Relaxed surfaces of Ca3Te2Sb2MgCd (R3m)

Miller indices refer to the conventional cell with roughly a = 4.6 Å, c = 44.5 Å. A slab's termination, or an adsorbate's site, needn't be the most stable one. Unless it was free, the lattice is the bulk crystal's, which may come from another functional.

A (10-17) slab (12 Ca, 4 Cd, 4 Mg, 8 Sb and 8 Te atoms), relaxed in r2SCAN+rVV10 with the first 16 atoms held:
36
Lattice="4.5835 0 0 -2.2918 17.4782 0 0 0 27.2574" pbc="T T F"
Sb 0 10.765 11.457
Ca 2.292 13.029 11.602
Te 0 15.252 11.773
Ca 0 0.001 11.942
Te 2.292 2.229 12.11
Ca 0 4.454 12.28
Sb 2.292 6.714 12.428
Mg 0 8.272 13.015
Cd 0 11.3 14.243
Sb 2.292 12.868 14.823
Ca 0 15.132 14.969
Te 2.292 17.356 15.139
Ca 2.292 2.104 15.308
Te 0 4.333 15.476
Ca 2.292 6.558 15.646
Sb 0 8.818 15.794
Cd -0.001 7.162 7.931
Sb 2.29 8.743 7.902
Ca 0.002 11.028 8.378
Te 2.294 13.231 8.377
Te -0.002 0.163 8.718
Ca 0 15.43 8.708
Sb 0.001 4.56 8.939
Ca 2.29 2.335 8.995
Mg 2.291 6.042 9.676
Cd 2.293 9.156 10.751
Mg 2.291 10.414 16.459
Cd 2.292 13.545 17.573
Ca 2.293 17.242 18.239
Sb -0.001 15.014 18.429
Te 2.294 1.948 18.527
Ca 0 4.161 18.543
Te 2.29 6.367 18.874
Ca -0.001 8.582 18.89
Sb 2.293 10.879 19.287
Mg 0.001 12.424 19.437

A (11-20) slab (15 Ca, 5 Cd, 5 Mg, 10 Sb and 10 Te atoms), relaxed in r2SCAN+rVV10:
45
Lattice="7.9389 0 0 2.6463 14.8223 0 0 0 24.1871" pbc="T T F"
Sb 2.801 9.299 7.194
Sb 7.812 5.488 7.288
Te 2.593 1.782 7.523
Te 8.001 13.055 7.517
Mg 2.478 6.507 7.588
Cd 8.13 8.297 7.687
Ca 0.005 0.006 7.842
Ca 5.173 3.572 7.77
Ca 5.445 11.246 7.752
Ca 1.316 3.643 9.704
Mg 6.645 6.388 9.712
Cd 3.873 8.468 9.677
Ca 9.273 11.163 9.663
Sb 3.938 5.496 9.789
Sb 6.605 9.342 9.819
Te 3.991 12.97 9.847
Ca 6.62 14.82 9.76
Te 6.599 1.846 9.868
Te 2.603 1.811 12.094
Ca 5.19 3.649 12.094
Sb 7.901 5.435 12.094
Mg 2.602 6.495 12.094
Cd 7.99 8.328 12.094
Sb 2.677 9.401 12.094
Ca 5.385 11.209 12.094
Te 7.991 13 12.094
Ca 2.649 14.811 12.094
Te 6.599 1.846 14.319
Te 3.991 12.97 14.34
Sb 3.938 5.496 14.398
Sb 6.605 9.342 14.368
Ca 6.62 14.82 14.427
Ca 1.316 3.643 14.483
Mg 6.645 6.388 14.475
Cd 3.873 8.468 14.51
Ca 9.273 11.163 14.524
Ca 0.005 0.006 16.345
Ca 5.173 3.572 16.417
Ca 5.445 11.246 16.435
Cd 8.13 8.297 16.5
Mg 2.478 6.507 16.599
Te 2.593 1.782 16.664
Te 8.001 13.055 16.67
Sb 7.812 5.488 16.9
Sb 2.801 9.299 16.993

A (1 0 -1 10) slab (12 Ca, 4 Cd, 4 Mg, 8 Sb and 8 Te atoms), relaxed in r2SCAN+rVV10 with the first 18 atoms held:
36
Lattice="4.5835 0 0 0 19.869 0 0 0 25.2219" pbc="T T F"
Sb 2.292 6.699 10.471
Ca 0 4.447 10.708
Mg 0 8.334 10.786
Te 2.292 2.225 10.918
Ca 0 0.001 11.13
Te 2.292 17.647 11.341
Cd 0 11.527 11.483
Ca 0 15.426 11.549
Sb 2.292 13.17 11.789
Sb 0 9.343 13.432
Ca 2.292 7.09 13.67
Mg 2.292 10.977 13.747
Te 0 4.869 13.879
Ca 2.292 2.644 14.091
Te 0 0.421 14.302
Cd 2.292 14.17 14.444
Ca 2.292 18.07 14.51
Sb 0 15.814 14.751
Sb 0 4.01 7.452
Ca 2.292 1.843 7.823
Mg 2.292 5.35 7.926
Te 0 19.458 7.935
Te 0 15.07 8.344
Ca 2.292 17.347 8.279
Sb 0 10.609 8.698
Ca 2.292 12.964 8.695
Cd 2.292 9.068 8.904
Ca 0 9.615 16.528
Sb 2.292 11.968 16.498
Mg 0 13.525 16.45
Ca 0 5.212 16.935
Te 2.292 7.488 16.873
Cd 0 17.295 17.18
Te 2.292 3.09 17.284
Ca 0 0.851 17.382
Sb 2.292 18.56 17.908

A (0001) slab (3 Ca, 1 Cd, 1 Mg, 2 Sb and 2 Te atoms), relaxed in r2SCAN+rVV10 with the first 3 atoms held:
9
Lattice="4.5835 0 0 -2.2918 3.9695 0 0 0 27.9243" pbc="T T F"
Te 0 0 12.17
Ca 0 2.646 13.969
Te 2.292 1.323 15.77
Cd 0 0 7.794
Sb 0 2.646 8.457
Ca 2.292 1.323 10.381
Ca 0 0 17.564
Sb 0 2.646 19.515
Mg 2.292 1.323 20.177
